Relaxed structures: Pn-3m SiC2N4(100) on P-4m2 InGaSb2(100) [zincblende (110)]

2 cells of SiC2N4(100) on 3 of InGaSb2(100), with [010] along [001]; the film is strained by +0.4% and −3.8% in the plane and +3.6% along its normal. The learned potential PET-MAD placed the film on the substrate, for up to three pairs of terminations. DFT then relaxed up to 6 Å on each side of the interface, with the rest of the substrate held and the rest of the film rigid, and the same atoms of each slab alone.

The strained slab of Pn-3m SiC2N4(100) alone (24 C, 48 N and 12 Si atoms), relaxed in r2SCAN+rVV10:
84
Lattice="0 6.3882 0 -13.3339 0 0 0 0 33.6" pbc="T T F"
N -0.477 3.292 7.271
C -0.402 4.398 7.642
N -5.779 2.664 7.899
C -5.925 3.833 8.003
N -0.393 5.614 8.109
N -6.164 5.079 8.193
Si -12.528 0.079 8.732
Si -5.769 0.159 8.737
N -10.919 6.044 8.773
N -4.169 0.432 9.21
C -10.112 5.319 9.315
N -12.764 1.448 9.618
C -3.49 5.869 9.579
N -6.943 0.813 9.732
N -9.268 4.619 9.804
N -2.818 4.944 9.937
C -0.246 2.233 10.063
C -7.186 1.864 10.286
N -0.948 3.021 10.614
N -7.446 2.851 10.922
Si -8.621 4.025 11.248
Si -2.068 4.13 11.201
N -9.902 3.266 12.067
N -3.235 3.266 12.067
N -7.861 5.304 12.06
N -1.194 5.304 12.06
C -10.555 2.684 12.892
C -3.888 2.684 12.892
C -7.225 5.879 12.902
C -0.558 5.879 12.902
N -13.246 0.057 13.743
N -6.579 0.057 13.743
N -11.212 2.101 13.71
N -4.545 2.101 13.71
Si -12.223 1.087 14.617
Si -5.556 1.087 14.617
N -11.242 0.123 15.576
N -4.575 0.123 15.576
N -13.194 2.059 15.579
N -6.527 2.059 15.579
C -7.218 2.691 16.334
C -0.551 2.691 16.334
C -10.555 5.881 16.335
C -3.888 5.881 16.335
N -7.916 3.313 17.088
N -1.249 3.313 17.088
N -9.867 5.251 17.094
N -3.2 5.251 17.094
Si -8.886 4.284 18.05
Si -2.219 4.284 18.05
N -9.902 3.266 18.944
N -3.235 3.266 18.944
N -7.861 5.304 18.937
N -1.194 5.304 18.937
C -10.555 2.684 19.769
C -3.888 2.684 19.769
C -7.225 5.879 19.779
C -0.558 5.879 19.779
N -13.246 0.057 20.621
N -6.579 0.057 20.621
N -11.212 2.101 20.587
N -4.545 2.101 20.587
Si -12.166 1.025 21.454
Si -5.499 1.025 21.454
N -11.095 0.027 22.328
N -4.428 0.027 22.328
N -13.077 1.962 22.559
N -6.41 1.962 22.559
C -7.465 2.463 22.806
C -0.799 2.463 22.806
N -8.5 3.08 23.009
N -1.833 3.08 23.009
C -10.942 5.426 22.981
C -4.275 5.426 22.981
N -10.787 4.435 23.662
N -4.12 4.435 23.662
Si -9.871 3.09 23.965
Si -3.204 3.09 23.965
N -10.148 1.945 25.049
N -3.481 1.945 25.049
C -10.92 1.944 26.103
C -4.253 1.944 26.103
N -11.536 1.88 27.098
N -4.869 1.88 27.098

The interface (24 C, 15 Ga, 15 In, 48 N, 30 Sb and 12 Si atoms), relaxed in r2SCAN+rVV10:
144
Lattice="0 6.3882 0 -13.3339 0 0 0 0 56" pbc="T T F"
Sb -8.892 1.559 7.234
Sb -4.447 1.559 7.234
Sb -0.003 1.559 7.234
Ga -11.115 2.757 8.095
Ga -6.67 2.757 8.095
Ga -2.225 2.757 8.095
In -13.331 0.079 9.667
In -8.887 0.079 9.667
In -4.442 0.079 9.667
Sb -11.112 4.736 9.827
Sb -6.668 4.736 9.827
Sb -2.223 4.736 9.827
Sb -8.889 1.708 11.995
Sb -4.445 1.708 11.995
Sb 0 1.708 11.995
Ga -11.112 3.194 11.995
Ga -6.667 3.194 11.995
Ga -2.222 3.194 11.995
In -8.889 0 14.217
In -4.445 0 14.217
In 0 0 14.217
Sb -11.112 4.681 14.217
Sb -6.667 4.681 14.217
Sb -2.222 4.681 14.217
Sb -8.889 1.708 16.439
Sb -4.445 1.708 16.439
Sb 0 1.708 16.439
Ga -11.112 3.194 16.439
Ga -6.667 3.194 16.439
Ga -2.222 3.194 16.439
In -8.889 0 18.662
In -4.445 0 18.662
In 0 0 18.662
Sb -11.112 4.681 18.662
Sb -6.667 4.681 18.662
Sb -2.222 4.681 18.662
Sb -8.889 1.708 20.884
Sb -4.445 1.708 20.884
Sb 0 1.708 20.884
Ga -11.112 3.194 20.884
Ga -6.667 3.194 20.884
Ga -2.222 3.194 20.884
In -4.455 0 23.109
Sb -11.111 4.719 23.064
Sb -2.234 4.658 23.142
In -8.853 6.372 23.079
In -0.02 6.383 23.101
Sb -6.65 4.639 23.156
Sb -8.932 1.745 25.241
Sb -13.27 1.78 25.289
Ga -11.071 3.335 25.326
Sb -4.445 1.65 25.381
Ga -6.681 3.146 25.418
Ga -2.232 3.133 25.362
In -13.036 6.087 27.084
In -9.205 6.335 27.333
Sb -6.813 4.816 27.53
In -4.424 6.231 27.544
Sb -2.064 4.656 27.576
Sb -11.063 4.327 27.782
N -9.697 1.328 28.881
N -4.465 1.315 29.047
C -8.992 2.081 29.491
C -3.557 1.867 29.597
Si -1.522 3.594 29.927
Si -7.342 4.189 29.992
N -13.31 2.907 30.113
N -8.335 2.852 30.196
N -2.693 2.441 30.268
N -8.072 5.582 30.64
N -5.868 3.96 30.825
N -1.617 4.95 30.947
C -12.641 2.365 30.978
C -9.044 5.92 31.282
C -5.601 2.922 31.407
C -2.52 5.609 31.437
N -11.938 1.847 31.799
N -10.006 6.264 31.915
N -3.374 6.283 31.927
N -5.355 1.899 31.979
Si -10.993 0.889 32.83
Si -4.344 0.9 32.866
N -9.987 1.924 33.727
N -3.32 1.924 33.727
N -12.028 6.274 33.734
N -5.361 6.274 33.734
C -9.35 2.498 34.569
C -2.683 2.498 34.569
C -12.681 5.692 34.559
C -6.014 5.692 34.559
N -8.704 3.064 35.411
N -2.038 3.064 35.411
N -6.671 5.108 35.378
N -0.004 5.108 35.378
Si -7.681 4.095 36.285
Si -1.014 4.095 36.285
N -6.7 3.131 37.244
N -0.033 3.131 37.244
N -8.652 5.067 37.247
N -1.985 5.067 37.247
C -12.68 2.5 38.002
C -6.013 2.5 38.002
C -9.343 5.698 38.002
C -2.676 5.698 38.002
N -11.992 1.87 38.762
N -5.325 1.87 38.762
N -10.041 6.321 38.756
N -3.374 6.321 38.756
Si -11.011 0.904 39.718
Si -4.344 0.904 39.718
N -9.987 1.924 40.605
N -3.32 1.924 40.605
N -12.028 6.274 40.611
N -5.361 6.274 40.611
C -9.35 2.498 41.446
C -2.683 2.498 41.446
C -12.681 5.692 41.436
C -6.014 5.692 41.436
N -8.704 3.064 42.288
N -2.038 3.064 42.288
N -6.671 5.108 42.255
N -0.004 5.108 42.255
Si -7.625 4.033 43.122
Si -0.958 4.033 43.122
N -13.22 3.035 43.996
N -6.553 3.035 43.996
N -8.536 4.97 44.227
N -1.869 4.97 44.227
C -9.591 5.47 44.474
C -2.924 5.47 44.474
C -13.067 2.046 44.648
C -6.4 2.046 44.648
N -10.625 6.088 44.677
N -3.958 6.088 44.677
N -12.912 1.054 45.33
N -6.245 1.054 45.33
Si -11.996 6.097 45.633
Si -5.329 6.097 45.633
N -12.273 4.952 46.716
N -5.606 4.952 46.716
C -13.045 4.952 47.771
C -6.378 4.952 47.771
N -6.994 4.888 48.765
N -0.327 4.888 48.765
